Relaxed point defects in MgIn4ON4 (Cmc21)

Each is one defect in a periodic cell, named by the atoms that it adds and removes. Nearby atoms may have rearranged, and its site needn't be the most stable one. Unless it was free, the lattice is the bulk crystal's, which may come from another functional.

One O vacancy (In48Mg12N48O11, charge +2), relaxed in r2SCAN+rVV10:
119
Lattice="10.5125 0 0 0 0 -11.2257 5.2563 15.0878 0" pbc="T T T"
In 5.258 5.107 -11.18
In 8.751 5.11 -11.198
In 12.278 5.109 -11.198
Mg 3.518 7.975 -11.191
Mg 6.994 7.975 -11.192
N 3.504 2.073 -9.11
N 7.013 2.074 -9.111
N 10.515 2.117 -9.096
N 8.767 5.253 -9.065
N 12.264 5.25 -9.065
O 3.559 7.963 -9.108
O 6.956 7.963 -9.108
N 5.253 10.994 -9.109
N 8.739 10.978 -9.112
N 12.278 10.977 -9.111
N 6.994 14.087 -9.118
N 10.509 14.068 -9.111
N 14.024 14.087 -9.118
N 5.259 5.213 -9.05
In 5.26 1.033 -8.452
In 3.519 4.109 -8.463
In 7 4.109 -8.463
In 1.746 1.047 -8.449
In 8.772 1.046 -8.45
In 10.515 4.171 -8.441
Mg 5.257 7.125 -8.37
In 3.525 10.01 -8.382
In 6.982 10.011 -8.382
In 5.253 13.048 -8.443
In 8.739 13.077 -8.448
In 12.28 13.076 -8.447
In 10.509 10.249 -8.291
Mg 8.346 6.963 -8.146
Mg 12.679 6.963 -8.148
N 1.758 1.015 -6.3
N 5.26 1.007 -6.303
N 8.762 1.015 -6.301
N 3.507 4.116 -6.308
N 7.012 4.117 -6.308
N 10.515 4.118 -6.292
O 5.257 7.138 -6.307
N 3.51 9.866 -6.266
N 6.998 9.867 -6.266
N 5.253 13.004 -6.296
N 8.759 12.988 -6.303
N 12.261 12.987 -6.302
O 8.723 7.13 -6.213
O 12.303 7.129 -6.214
N 10.511 9.854 -6.24
In 10.516 2.048 -5.635
In 3.512 2.05 -5.637
In 7.009 2.051 -5.637
In 5.26 5.089 -5.577
In 8.721 10.942 -5.63
In 12.3 10.941 -5.63
In 5.254 10.951 -5.643
In 10.51 14.046 -5.646
In 7.006 14.055 -5.645
In 14.013 14.055 -5.645
In 1.759 5.042 -5.531
In 8.76 5.043 -5.531
Mg 10.513 7.936 -5.517
Mg 3.553 7.982 -5.505
Mg 6.96 7.983 -5.505
N 3.509 2.076 -3.488
N 7.007 2.077 -3.489
N 10.514 2.084 -3.486
N 5.258 5.2 -3.454
O 3.537 7.948 -3.48
O 6.977 7.948 -3.48
N 5.254 10.969 -3.49
N 8.744 10.967 -3.485
N 12.277 10.967 -3.485
N 7.006 14.071 -3.496
N 10.509 14.057 -3.497
N 14.013 14.07 -3.496
N 8.756 5.172 -3.429
N 12.271 5.172 -3.429
O 10.513 7.933 -3.424
In 1.753 1.034 -2.843
In 5.259 1.021 -2.847
In 8.765 1.033 -2.843
In 3.522 4.126 -2.822
In 6.995 4.126 -2.822
In 10.514 4.13 -2.811
Mg 8.696 7.091 -2.822
Mg 12.33 7.091 -2.822
In 3.517 9.987 -2.756
In 6.993 9.988 -2.757
In 10.511 10.026 -2.805
In 5.254 13.033 -2.84
In 8.753 13.038 -2.832
In 12.267 13.038 -2.832
Mg 5.257 7.102 -2.734
O 8.721 7.138 -0.755
O 12.302 7.137 -0.753
N 1.749 1.03 -0.69
N 5.259 1.016 -0.694
N 8.768 1.029 -0.69
N 3.511 4.121 -0.662
N 7.005 4.122 -0.662
N 10.514 4.143 -0.653
O 5.256 7.145 -0.676
N 10.51 9.909 -0.653
N 5.253 13.012 -0.69
N 8.756 13.011 -0.681
N 12.263 13.01 -0.681
N 3.503 9.888 -0.635
N 7.004 9.888 -0.636
Mg 10.511 7.932 -0.523
In 8.746 10.957 -0.052
In 12.272 10.957 -0.05
In 3.509 2.052 -0.036
In 7.01 2.053 -0.036
In 10.516 2.069 -0.022
In 5.254 10.961 -0.039
In 6.999 14.068 -0.047
In 10.509 14.06 -0.041
In 14.019 14.067 -0.046

One O vacancy (In48Mg12N48O11, charge +1, atomic moments summing to 0.5 μB), relaxed in r2SCAN+rVV10:
119
Lattice="10.5125 0 0 0 0 -11.2257 5.2563 15.0878 0" pbc="T T T"
In 5.257 5.112 -11.177
In 8.754 5.116 -11.19
In 12.273 5.116 -11.189
Mg 3.517 7.981 -11.188
Mg 6.996 7.981 -11.188
N 3.503 2.084 -9.098
N 7.014 2.085 -9.098
N 10.514 2.105 -9.086
N 8.767 5.254 -9.058
N 12.262 5.252 -9.057
O 3.555 7.957 -9.11
O 6.96 7.957 -9.111
N 12.241 10.948 -9.093
N 5.255 10.99 -9.112
N 8.78 10.951 -9.093
N 7.013 14.07 -9.104
N 10.51 14.077 -9.11
N 14.005 14.068 -9.104
N 5.257 5.212 -9.049
In 3.51 4.131 -8.452
In 7.005 4.132 -8.453
In 1.752 1.034 -8.445
In 5.259 1.035 -8.446
In 8.764 1.032 -8.445
In 10.513 4.168 -8.44
Mg 5.257 7.126 -8.362
In 10.511 9.893 -8.394
In 3.513 10.011 -8.395
In 6.998 10.012 -8.395
In 5.254 13.043 -8.442
In 8.77 13.026 -8.446
In 12.249 13.023 -8.446
Mg 12.547 7.049 -8.211
Mg 8.482 7.051 -8.211
N 1.755 1.018 -6.293
N 5.259 1.014 -6.294
N 8.762 1.018 -6.294
N 3.506 4.118 -6.296
N 7.009 4.118 -6.297
N 10.514 4.122 -6.288
O 5.257 7.141 -6.296
N 3.511 9.874 -6.274
N 6.999 9.873 -6.274
N 5.254 13.008 -6.293
N 8.759 13 -6.299
N 12.261 13 -6.298
O 8.727 7.134 -6.229
O 12.298 7.134 -6.229
N 10.511 9.86 -6.249
In 8.747 10.938 -5.671
In 12.275 10.938 -5.671
In 3.509 2.055 -5.631
In 7.009 2.055 -5.631
In 10.515 2.055 -5.631
In 5.258 5.097 -5.573
In 5.255 10.948 -5.649
In 10.51 14.049 -5.643
In 7.008 14.054 -5.644
In 14.012 14.054 -5.644
In 8.757 5.064 -5.542
In 12.27 5.064 -5.542
Mg 3.541 7.987 -5.522
Mg 6.972 7.986 -5.522
Mg 10.513 7.952 -5.534
N 3.508 2.08 -3.48
N 7.008 2.08 -3.48
N 10.514 2.086 -3.48
O 3.528 7.949 -3.485
O 6.985 7.949 -3.485
N 5.255 10.97 -3.491
N 8.744 10.972 -3.512
N 12.278 10.971 -3.511
N 7.006 14.073 -3.492
N 10.51 14.061 -3.491
N 14.013 14.072 -3.492
N 5.257 5.203 -3.448
N 8.756 5.181 -3.432
N 12.269 5.181 -3.431
O 10.513 7.933 -3.438
In 1.753 1.033 -2.834
In 5.259 1.023 -2.838
In 8.764 1.032 -2.834
In 3.516 4.133 -2.821
In 6.998 4.133 -2.822
In 10.513 4.138 -2.814
Mg 8.712 7.102 -2.811
Mg 12.313 7.103 -2.81
In 3.508 9.994 -2.767
In 7.004 9.994 -2.766
In 10.512 10.026 -2.825
In 5.254 13.032 -2.838
In 8.754 13.028 -2.834
In 12.266 13.028 -2.833
Mg 5.256 7.112 -2.742
N 1.751 1.029 -0.679
N 5.259 1.023 -0.684
N 8.766 1.028 -0.68
N 3.507 4.127 -0.66
N 7.007 4.127 -0.661
N 10.513 4.141 -0.653
O 5.256 7.148 -0.681
O 8.731 7.145 -0.742
O 12.293 7.145 -0.74
N 10.512 9.925 -0.687
N 5.254 13.017 -0.686
N 8.757 13.008 -0.681
N 12.264 13.007 -0.68
N 3.502 9.892 -0.643
N 7.009 9.892 -0.643
Mg 10.511 7.961 -0.406
In 3.508 2.06 -0.024
In 7.01 2.06 -0.024
In 10.515 2.069 -0.013
In 5.256 10.959 -0.043
In 8.757 10.952 -0.029
In 12.266 10.951 -0.029
In 7.005 14.062 -0.034
In 10.51 14.059 -0.037
In 14.015 14.062 -0.034

One N vacancy (In48Mg12N47O12, charge +1), loosely relaxed in r2SCAN+rVV10:
119
Lattice="10.5125 0 0 0 0 -11.2257 5.2563 15.0878 0" pbc="T T T"
In 10.512 2.054 -11.154
In 5.257 5.116 -11.204
In 8.75 5.114 -11.202
In 12.274 5.112 -11.202
Mg 3.502 7.973 -11.191
Mg 7.009 7.974 -11.191
Mg 10.513 7.979 -11.188
N 3.486 2.085 -9.09
N 7.029 2.084 -9.087
N 5.255 5.2 -9.074
N 8.766 5.179 -9.067
N 12.257 5.177 -9.068
O 3.494 7.924 -9.117
O 7.016 7.926 -9.117
O 10.512 7.94 -9.115
N 5.254 10.955 -9.111
N 8.756 10.979 -9.109
N 12.27 10.982 -9.109
N 6.988 14.081 -9.101
N 10.51 14.075 -9.107
N 14.031 14.085 -9.1
In 1.725 1.038 -8.468
In 8.797 1.043 -8.47
In 5.257 1.023 -8.436
In 3.514 4.151 -8.437
In 6.997 4.152 -8.439
In 10.511 4.16 -8.448
Mg 5.256 7.118 -8.379
Mg 8.768 7.115 -8.375
Mg 12.255 7.113 -8.374
In 3.499 9.972 -8.397
In 7.013 9.974 -8.397
In 10.514 9.992 -8.399
In 5.253 13.001 -8.435
In 8.758 13.032 -8.44
In 12.263 13.036 -8.44
N 1.734 1.034 -6.324
N 5.259 1.026 -6.287
N 8.783 1.035 -6.328
N 3.503 4.124 -6.283
N 7.01 4.125 -6.286
N 10.512 4.096 -6.31
O 5.256 7.144 -6.308
O 8.766 7.136 -6.305
O 12.258 7.135 -6.305
N 3.501 9.881 -6.272
N 7.011 9.882 -6.272
N 10.513 9.89 -6.274
N 5.255 13.004 -6.287
N 8.755 13.015 -6.291
N 12.266 13.016 -6.292
In 5.256 10.932 -5.655
In 8.759 10.943 -5.657
In 12.267 10.944 -5.657
In 3.5 2.063 -5.633
In 7.018 2.065 -5.64
In 10.515 2.059 -5.585
In 5.257 5.114 -5.575
In 8.764 5.106 -5.575
In 12.26 5.105 -5.573
Mg 3.502 7.969 -5.575
Mg 7.01 7.97 -5.576
Mg 10.513 7.979 -5.573
In 7.003 14.06 -5.644
In 10.511 14.055 -5.639
In 14.019 14.061 -5.648
N 3.493 2.072 -3.476
N 7.023 2.074 -3.484
N 10.514 2.077 -3.454
N 5.255 5.199 -3.451
O 3.501 7.933 -3.503
O 7.011 7.933 -3.503
O 10.513 7.942 -3.502
N 5.255 10.961 -3.496
N 8.758 10.967 -3.498
N 12.265 10.967 -3.498
N 7.004 14.084 -3.486
N 10.51 14.068 -3.487
N 14.017 14.084 -3.49
N 8.773 5.192 -3.448
N 12.25 5.191 -3.445
In 1.747 1.032 -2.796
In 5.259 1.03 -2.844
In 8.766 1.032 -2.8
In 3.504 4.144 -2.845
In 7.009 4.144 -2.847
In 10.512 4.132 -2.807
Mg 5.256 7.119 -2.768
Mg 8.763 7.117 -2.771
Mg 12.261 7.117 -2.77
In 3.503 9.976 -2.785
In 7.01 9.976 -2.785
In 10.513 9.984 -2.784
In 5.254 13.018 -2.843
In 8.756 13.022 -2.839
In 12.266 13.022 -2.841
N 5.258 1.023 -0.683
N 3.506 4.124 -0.683
N 7.007 4.123 -0.684
O 5.256 7.149 -0.693
O 8.765 7.142 -0.692
O 12.26 7.14 -0.691
N 3.5 9.883 -0.658
N 7.011 9.884 -0.659
N 10.513 9.889 -0.657
N 5.254 13.001 -0.689
N 8.758 13.011 -0.685
N 12.263 13.011 -0.686
N 1.739 1.029 -0.626
N 8.776 1.027 -0.632
N 10.512 4.091 -0.628
In 3.517 2.072 -0.022
In 6.999 2.071 -0.02
In 5.255 10.932 -0.047
In 8.76 10.943 -0.044
In 12.265 10.943 -0.045
In 7.005 14.036 -0.031
In 14.016 14.037 -0.03
In 10.511 14.054 -0.036

One Mg vacancy (In48Mg11N48O12, charge -2), loosely relaxed in r2SCAN+rVV10:
119
Lattice="10.5125 0 0 0 0 -11.2257 5.2563 15.0878 0" pbc="T T T"
Mg 3.536 7.987 -11.202
Mg 6.978 7.987 -11.202
N 3.513 2.066 -9.083
N 7.004 2.066 -9.082
N 10.515 2.096 -9.09
N 5.258 5.204 -9.091
N 8.744 5.208 -9.082
N 12.284 5.207 -9.082
O 3.522 7.947 -9.107
O 6.992 7.946 -9.107
N 5.257 10.985 -9.087
N 8.764 10.968 -9.098
N 12.262 10.967 -9.098
N 7.008 14.078 -9.079
N 10.512 14.06 -9.083
N 14.017 14.078 -9.078
O 10.514 7.894 -8.593
In 3.512 4.146 -8.483
In 7.004 4.146 -8.482
In 10.514 4.186 -8.49
In 1.75 1.044 -8.435
In 5.259 1.017 -8.427
In 8.768 1.044 -8.434
Mg 5.258 7.112 -8.393
In 10.514 9.947 -8.391
In 3.501 9.983 -8.4
In 7.014 9.982 -8.4
In 5.257 13.032 -8.419
In 8.759 13.009 -8.435
In 12.266 13.009 -8.436
Mg 8.745 7.112 -8.346
Mg 12.284 7.113 -8.347
N 1.753 1.032 -6.278
N 5.259 1.008 -6.272
N 8.766 1.032 -6.277
N 3.522 4.112 -6.316
N 6.994 4.112 -6.315
N 10.514 4.127 -6.326
O 5.258 7.142 -6.327
O 8.695 7.132 -6.268
O 12.333 7.132 -6.269
N 3.513 9.902 -6.274
N 7.003 9.901 -6.274
N 5.257 13.023 -6.267
N 8.753 13.016 -6.281
N 12.273 13.015 -6.281
N 10.514 9.941 -6.241
Mg 10.514 7.976 -5.688
In 3.513 2.072 -5.623
In 7.006 2.072 -5.623
In 10.516 2.087 -5.624
In 5.258 5.112 -5.576
In 8.753 5.095 -5.604
In 12.276 5.095 -5.604
Mg 3.532 7.987 -5.584
Mg 6.984 7.986 -5.583
In 5.258 10.948 -5.638
In 8.758 10.942 -5.631
In 12.27 10.943 -5.631
In 10.513 14.041 -5.621
In 7.013 14.067 -5.622
In 14.013 14.067 -5.622
O 10.514 7.911 -3.597
O 3.548 7.959 -3.554
O 6.97 7.959 -3.553
N 3.512 2.079 -3.472
N 7.006 2.079 -3.472
N 10.515 2.082 -3.471
N 8.758 5.166 -3.495
N 12.269 5.166 -3.496
N 5.257 10.973 -3.48
N 8.754 10.951 -3.48
N 12.273 10.951 -3.48
N 10.513 14.05 -3.468
N 7.017 14.068 -3.469
N 14.009 14.068 -3.468
N 5.257 5.198 -3.449
In 1.758 1.035 -2.818
In 5.26 1.018 -2.82
In 8.761 1.035 -2.817
In 3.5 4.154 -2.811
In 7.016 4.154 -2.81
In 10.514 4.162 -2.832
Mg 8.738 7.103 -2.828
Mg 12.291 7.102 -2.828
In 10.514 9.915 -2.769
In 3.51 9.963 -2.758
In 7.006 9.963 -2.758
In 5.257 13.024 -2.816
In 8.761 12.994 -2.801
In 12.265 12.995 -2.801
Mg 5.258 7.12 -2.747
O 8.367 7.012 -0.913
O 12.659 7.013 -0.912
N 1.747 1.034 -0.665
N 5.26 0.996 -0.667
N 8.773 1.034 -0.664
N 3.507 4.094 -0.66
N 7.01 4.093 -0.659
N 10.515 4.166 -0.671
O 5.257 7.166 -0.688
N 10.514 9.904 -0.678
N 5.257 13.042 -0.667
N 8.748 13.006 -0.652
N 12.279 13.008 -0.652
N 3.529 9.918 -0.635
N 6.985 9.918 -0.635
In 3.514 2.062 -0.012
In 7.006 2.062 -0.011
In 10.516 2.112 -0.019
In 5.259 5.13 -0.002
In 8.757 5.211 0
In 12.274 5.21 0
In 8.791 10.895 -0.04
In 12.237 10.898 -0.041
In 5.257 10.98 -0.022
In 10.513 14.032 -0.015
In 7.012 14.069 -0.01
In 14.015 14.07 -0.009

One Mg vacancy (In48Mg11N48O12, charge -1, atomic moments summing to 0.7 μB), relaxed in r2SCAN+rVV10:
119
Lattice="10.5125 0 0 0 0 -11.2257 5.2563 15.0878 0" pbc="T T T"
Mg 3.543 7.966 -11.196
Mg 6.977 7.967 -11.195
In 8.7 10.943 -11.219
In 12.33 10.938 -11.217
N 3.511 2.065 -9.089
N 7.006 2.065 -9.088
N 10.514 2.09 -9.095
N 5.257 5.198 -9.095
N 8.747 5.209 -9.088
N 12.28 5.208 -9.089
O 3.524 7.944 -9.106
O 6.994 7.944 -9.106
N 5.258 10.979 -9.08
N 8.769 10.961 -9.075
N 12.259 10.96 -9.074
N 7.008 14.071 -9.08
N 10.513 14.058 -9.079
N 14.016 14.071 -9.081
O 10.515 7.92 -8.605
In 3.507 4.145 -8.487
In 7.008 4.145 -8.486
In 10.514 4.18 -8.494
In 1.75 1.044 -8.437
In 5.259 1.025 -8.43
In 8.767 1.043 -8.437
Mg 5.259 7.102 -8.391
Mg 12.281 7.11 -8.351
In 3.51 9.969 -8.382
In 7.008 9.969 -8.384
In 5.256 13.03 -8.415
In 8.758 13.021 -8.423
In 12.267 13.02 -8.423
Mg 8.748 7.11 -8.35
In 10.514 9.962 -8.324
N 1.752 1.028 -6.282
N 5.259 1.007 -6.276
N 8.766 1.028 -6.282
N 3.519 4.108 -6.322
N 6.996 4.108 -6.321
N 10.513 4.125 -6.33
O 5.259 7.138 -6.327
O 8.699 7.129 -6.273
O 12.329 7.129 -6.274
N 3.515 9.895 -6.26
N 7.002 9.895 -6.261
N 5.257 13.017 -6.265
N 8.752 13.017 -6.273
N 12.273 13.017 -6.272
N 10.514 9.939 -6.178
Mg 10.514 7.951 -5.7
In 3.511 2.07 -5.628
In 7.007 2.069 -5.629
In 10.515 2.086 -5.631
In 5.258 5.103 -5.586
In 8.752 5.088 -5.608
In 12.276 5.088 -5.608
Mg 3.532 7.974 -5.583
Mg 6.985 7.974 -5.583
In 5.259 10.948 -5.63
In 8.74 10.955 -5.627
In 12.288 10.954 -5.628
In 10.512 14.049 -5.619
In 7.008 14.072 -5.62
In 14.018 14.071 -5.62
O 10.515 7.89 -3.589
N 3.511 2.07 -3.477
N 7.006 2.07 -3.478
N 10.514 2.075 -3.477
N 5.257 5.188 -3.459
N 8.756 5.158 -3.497
N 12.27 5.157 -3.497
O 3.545 7.949 -3.548
O 6.974 7.95 -3.547
N 5.257 10.966 -3.471
N 8.742 10.955 -3.464
N 12.284 10.954 -3.465
N 10.513 14.047 -3.464
N 7.012 14.064 -3.466
N 14.012 14.063 -3.465
In 10.513 9.901 -2.924
In 1.755 1.035 -2.822
In 5.259 1.021 -2.822
In 8.762 1.035 -2.822
In 3.501 4.142 -2.82
In 7.012 4.142 -2.821
In 10.513 4.153 -2.838
Mg 5.259 7.103 -2.757
Mg 8.729 7.083 -2.826
Mg 12.301 7.082 -2.827
In 3.518 9.948 -2.759
In 6.997 9.949 -2.758
In 5.257 13.02 -2.814
In 8.758 13.009 -2.804
In 12.267 13.007 -2.804
O 8.428 7.054 -0.889
O 12.606 7.05 -0.891
N 10.514 10.153 -0.797
N 1.747 1.029 -0.669
N 5.26 1.003 -0.669
N 8.769 1.027 -0.669
N 3.501 4.1 -0.669
N 7.016 4.102 -0.669
N 10.513 4.16 -0.679
O 5.26 7.154 -0.698
N 5.256 13.029 -0.663
N 8.756 13.005 -0.651
N 12.268 13 -0.65
N 3.537 9.898 -0.633
N 6.98 9.899 -0.632
In 3.509 2.068 -0.015
In 7.01 2.069 -0.015
In 10.514 2.11 -0.021
In 5.259 5.116 -0.002
In 8.763 5.212 -0.004
In 12.267 5.209 -0.005
In 5.258 10.974 -0.011
In 7.003 14.075 -0.008
In 10.513 14.052 -0.005
In 14.02 14.073 -0.008

One In vacancy (In47Mg12N48O12, charge -3), loosely relaxed in r2SCAN+rVV10:
119
Lattice="10.5125 0 0 0 0 -11.2257 5.2563 15.0878 0" pbc="T T T"
Mg 10.513 7.946 -11.18
In 10.509 14.078 -11.224
N 3.499 2.057 -9.134
N 7.013 2.056 -9.133
N 10.512 2.075 -9.086
N 8.773 5.209 -9.126
N 12.252 5.207 -9.124
O 10.513 7.947 -9.095
O 3.506 7.954 -9.127
O 7.006 7.954 -9.126
N 5.255 10.959 -9.076
N 8.773 10.971 -9.07
N 12.249 10.971 -9.07
N 7.001 14.053 -9.077
N 10.509 14.068 -9.067
N 14.018 14.054 -9.078
In 5.256 1.063 -8.453
In 3.498 4.145 -8.529
In 7.013 4.147 -8.538
In 10.511 4.168 -8.486
In 1.762 1.04 -8.45
In 8.752 1.04 -8.448
Mg 8.742 7.094 -8.4
Mg 12.284 7.094 -8.4
Mg 5.256 7.177 -8.351
In 3.494 9.969 -8.391
In 7.017 9.969 -8.391
In 10.512 9.966 -8.353
In 5.253 13.013 -8.413
In 8.759 13.027 -8.414
In 12.26 13.028 -8.415
N 5.255 5.216 -8.336
N 1.744 0.985 -6.292
N 5.257 1.015 -6.292
N 8.769 0.986 -6.291
N 3.395 4.04 -6.329
N 7.116 4.041 -6.339
N 10.511 4.127 -6.317
O 8.762 7.148 -6.322
O 12.263 7.148 -6.323
O 5.256 7.309 -6.267
N 3.485 9.898 -6.262
N 7.027 9.898 -6.262
N 5.254 12.973 -6.259
N 8.76 13.002 -6.261
N 12.26 13.002 -6.262
N 10.513 9.882 -6.226
In 5.257 5.099 -5.949
In 10.513 2.075 -5.657
In 3.493 2.061 -5.613
In 7.02 2.064 -5.616
In 8.754 5.087 -5.569
In 12.267 5.087 -5.569
Mg 10.513 7.947 -5.58
Mg 3.497 7.975 -5.563
Mg 7.015 7.975 -5.563
In 5.256 10.902 -5.626
In 8.76 10.94 -5.614
In 12.265 10.941 -5.615
In 6.998 14.047 -5.615
In 14.022 14.047 -5.616
In 10.51 14.069 -5.626
N 5.259 5.211 -3.727
N 3.506 2.072 -3.47
N 7.007 2.073 -3.471
N 10.513 2.069 -3.5
N 8.762 5.196 -3.453
N 12.263 5.197 -3.453
O 10.513 7.944 -3.506
O 3.455 7.953 -3.521
O 7.056 7.952 -3.52
N 5.255 10.937 -3.461
N 8.75 10.956 -3.455
N 12.272 10.956 -3.455
N 10.51 14.049 -3.474
N 7.002 14.057 -3.46
N 14.018 14.057 -3.461
In 1.755 1.045 -2.812
In 5.258 1.031 -2.823
In 8.759 1.045 -2.814
In 10.514 4.143 -2.83
In 3.584 4.199 -2.834
In 6.932 4.198 -2.825
Mg 5.26 7.059 -2.807
Mg 8.767 7.103 -2.766
Mg 12.259 7.103 -2.765
In 10.512 9.967 -2.755
In 5.254 13.002 -2.803
In 8.757 13.017 -2.8
In 12.263 13.017 -2.8
In 3.508 9.938 -2.722
In 7.002 9.938 -2.722
O 5.255 7.443 -0.89
N 1.746 1.003 -0.663
N 5.255 0.998 -0.678
N 8.765 1.004 -0.665
N 3.534 4.126 -0.713
N 6.977 4.127 -0.701
N 10.514 4.127 -0.682
O 8.774 7.17 -0.714
O 12.253 7.17 -0.713
N 5.253 12.986 -0.651
N 3.473 9.906 -0.6
N 7.037 9.906 -0.6
N 10.513 9.88 -0.629
N 8.765 13.008 -0.649
N 12.254 13.009 -0.649
In 3.522 2.135 -0.075
In 6.988 2.133 -0.073
In 10.512 2.083 -0.019
In 1.816 5.088 -0.037
In 8.702 5.088 -0.038
Mg 3.573 7.913 -0.023
Mg 6.94 7.913 -0.023
In 5.256 10.912 -0.013
In 8.775 10.945 -0.005
In 12.249 10.947 -0.004
In 7.004 14.058 -0.01
In 14.016 14.06 -0.01

One In vacancy (In47Mg12N48O12, charge -2, atomic moments summing to 0.7 μB), loosely relaxed in r2SCAN+rVV10:
119
Lattice="10.5125 0 0 0 0 -11.2257 5.2563 15.0878 0" pbc="T T T"
Mg 10.514 7.964 -11.179
In 10.509 14.06 -11.224
N 3.5 2.057 -9.123
N 7.016 2.056 -9.12
N 10.514 2.079 -9.079
N 8.772 5.206 -9.104
N 12.26 5.205 -9.11
O 10.513 7.942 -9.099
O 3.507 7.951 -9.128
O 7.007 7.952 -9.128
N 5.254 10.961 -9.085
N 8.771 10.971 -9.078
N 12.251 10.971 -9.078
N 7.002 14.057 -9.081
N 10.51 14.069 -9.07
N 14.018 14.057 -9.081
In 3.501 4.137 -8.504
In 7.023 4.134 -8.493
In 10.518 4.164 -8.469
In 1.76 1.033 -8.441
In 8.759 1.031 -8.438
In 5.257 1.053 -8.441
N 5.263 5.207 -8.37
Mg 8.742 7.104 -8.392
Mg 12.284 7.102 -8.395
Mg 5.257 7.174 -8.36
In 3.496 9.971 -8.395
In 7.015 9.973 -8.395
In 10.511 9.97 -8.363
In 5.254 13.012 -8.418
In 8.758 13.025 -8.418
In 12.262 13.025 -8.418
N 1.744 0.991 -6.285
N 5.258 1.016 -6.284
N 8.77 0.992 -6.283
N 3.401 4.049 -6.311
N 7.108 4.049 -6.302
N 10.511 4.13 -6.304
O 8.762 7.147 -6.315
O 12.262 7.148 -6.318
O 5.254 7.296 -6.272
N 3.486 9.899 -6.267
N 7.024 9.899 -6.266
N 5.254 12.979 -6.265
N 8.759 13.004 -6.267
N 12.262 13.005 -6.267
N 10.511 9.885 -6.237
In 5.253 5.112 -5.944
In 3.493 2.058 -5.614
In 7.021 2.057 -5.612
In 10.514 2.075 -5.648
In 8.761 5.099 -5.563
In 12.263 5.098 -5.566
Mg 3.498 7.982 -5.565
Mg 7.011 7.981 -5.564
Mg 10.513 7.959 -5.578
In 5.255 10.908 -5.634
In 8.759 10.941 -5.623
In 12.264 10.941 -5.623
In 6.998 14.045 -5.618
In 14.023 14.044 -5.618
In 10.51 14.061 -5.629
N 5.246 5.226 -3.72
N 3.506 2.072 -3.467
N 7.005 2.076 -3.462
N 10.513 2.076 -3.49
O 10.51 7.944 -3.506
O 3.459 7.953 -3.52
O 7.049 7.952 -3.519
N 5.253 10.944 -3.47
N 8.749 10.959 -3.464
N 12.269 10.959 -3.464
N 7.002 14.061 -3.464
N 10.509 14.051 -3.476
N 14.016 14.061 -3.463
N 8.76 5.2 -3.435
N 12.256 5.202 -3.443
In 3.574 4.194 -2.877
In 6.923 4.2 -2.895
In 1.753 1.041 -2.817
In 5.255 1.023 -2.827
In 8.762 1.041 -2.818
In 10.511 4.142 -2.828
Mg 5.252 7.078 -2.802
Mg 8.763 7.117 -2.764
Mg 12.258 7.115 -2.764
In 10.51 9.974 -2.764
In 5.253 13.005 -2.809
In 8.756 13.017 -2.806
In 12.263 13.017 -2.806
In 3.507 9.948 -2.734
In 7.001 9.948 -2.734
O 5.256 7.4 -0.871
N 3.473 4.077 -0.751
N 7.074 4.062 -0.765
N 1.743 1.007 -0.665
N 5.253 0.99 -0.679
N 8.772 1.01 -0.666
N 10.512 4.13 -0.67
O 8.769 7.17 -0.705
O 12.255 7.168 -0.706
N 5.253 12.994 -0.658
N 8.762 13.009 -0.656
N 12.257 13.011 -0.655
N 3.477 9.907 -0.612
N 7.032 9.91 -0.613
N 10.512 9.887 -0.638
In 3.521 2.09 -0.053
In 6.988 2.073 -0.047
In 10.516 2.077 -0.007
In 1.809 5.117 -0.009
In 8.722 5.127 0
Mg 3.577 7.926 -0.019
Mg 6.933 7.93 -0.017
In 5.254 10.919 -0.021
In 8.771 10.945 -0.012
In 12.252 10.946 -0.011
In 7.004 14.053 -0.011
In 14.016 14.054 -0.011
